Relaxed crystal structures

Li3ScBr4Cl2 (C2), relaxed in r2SCAN:
{"group": "C2", "cell": {"a": 6.629, "b": 11.448, "c": 6.686, "beta": 109.79}, "sites": [["Li", "2a", 0, 0, 0], ["Li", "2a", 0, 0.3266, 0], ["Li", "2b", 0, 0.5291, 0.5], ["Sc", "2a", 0, 0.666, 0], ["Br", "4c", 0.2375, 0.5019, 0.252], ["Br", "4c", 0.2461, 0.8292, 0.2389], ["Cl", "4c", 0.2433, 0.6573, 0.7831]]}

Sc2Be2C2O (R-3m), relaxed in r2SCAN:
{"group": "R-3m", "cell": {"a": 3.17, "c": 23.42}, "sites": [["O", "3a", 0, 0, 0], ["Sc", "6c", 0, 0, 0.3933], ["C", "6c", 0, 0, 0.2194], ["Be", "6c", 0, 0, 0.1399]]}

Sc2Be3C3 (P3m1), relaxed in r2SCAN:
{"group": "P3m1", "cell": {"a": 3.186, "c": 8.717}, "sites": [["C", "1b", "1/3", "2/3", 0], ["Be", "1c", "2/3", "1/3", -0.0004], ["Sc", "1a", 0, 0, 0.2172], ["Sc", "1a", 0, 0, 0.7905], ["C", "1b", "1/3", "2/3", 0.3644], ["C", "1c", "2/3", "1/3", 0.6468], ["Be", "1c", "2/3", "1/3", 0.4323], ["Be", "1b", "1/3", "2/3", 0.5775]]}

ScBeCF (R-3m), relaxed in PBEsol:
{"group": "R-3m", "cell": {"a": 3.173, "c": 29.457}, "sites": [["F", "6c", 0, 0, 0.2908], ["Sc", "6c", 0, 0, 0.4154], ["C", "6c", 0, 0, 0.1248], ["Be", "6c", 0, 0, 0.1879]]}

ScBe5C3F (R3m), relaxed in PBEsol:
{"group": "R3m", "cell": {"a": 3.083, "c": 29.856}, "sites": [["Sc", "3a", 0, 0, 0], ["C", "3a", 0, 0, 0.3745], ["C", "3a", 0, 0, 0.7909], ["C", "3a", 0, 0, 0.2083], ["Be", "3a", 0, 0, 0.7293], ["Be", "3a", 0, 0, 0.4392], ["Be", "3a", 0, 0, 0.1469], ["Be", "3a", 0, 0, 0.8566], ["Be", "3a", 0, 0, 0.5617], ["F", "3a", 0, 0, 0.6224]]}

ScBeCH (R-3m), relaxed in PBEsol:
{"group": "R-3m", "cell": {"a": 3.22, "c": 23.936}, "sites": [["H", "6c", 0, 0, 0.3093], ["Sc", "6c", 0, 0, 0.3969], ["C", "6c", 0, 0, 0.1153], ["Be", "6c", 0, 0, 0.1931]]}

ScBe2CN (C2/m), relaxed in r2SCAN:
{"group": "I2/m", "cell": {"a": 5.364, "b": 3.108, "c": 10.381, "beta": 90.06}, "sites": [["Sc", "4i", 0.0028, 0, 0.2473], ["C", "4i", 0.6668, 0, 0.6156], ["N", "4i", 0.6654, 0, 0.1109], ["Be", "4i", 0.332, 0, 0.0617], ["Be", "4i", 0.3342, 0, 0.5592]]}

ScBeCF (P-3m1), relaxed in r2SCAN:
{"group": "P-3m1", "cell": {"a": 3.19, "c": 9.884}, "sites": [["Sc", "2c", 0, 0, 0.253], ["C", "2d", "1/3", "2/3", 0.1252], ["Be", "2d", "2/3", "1/3", 0.0625], ["F", "2d", "2/3", "1/3", 0.3715]]}
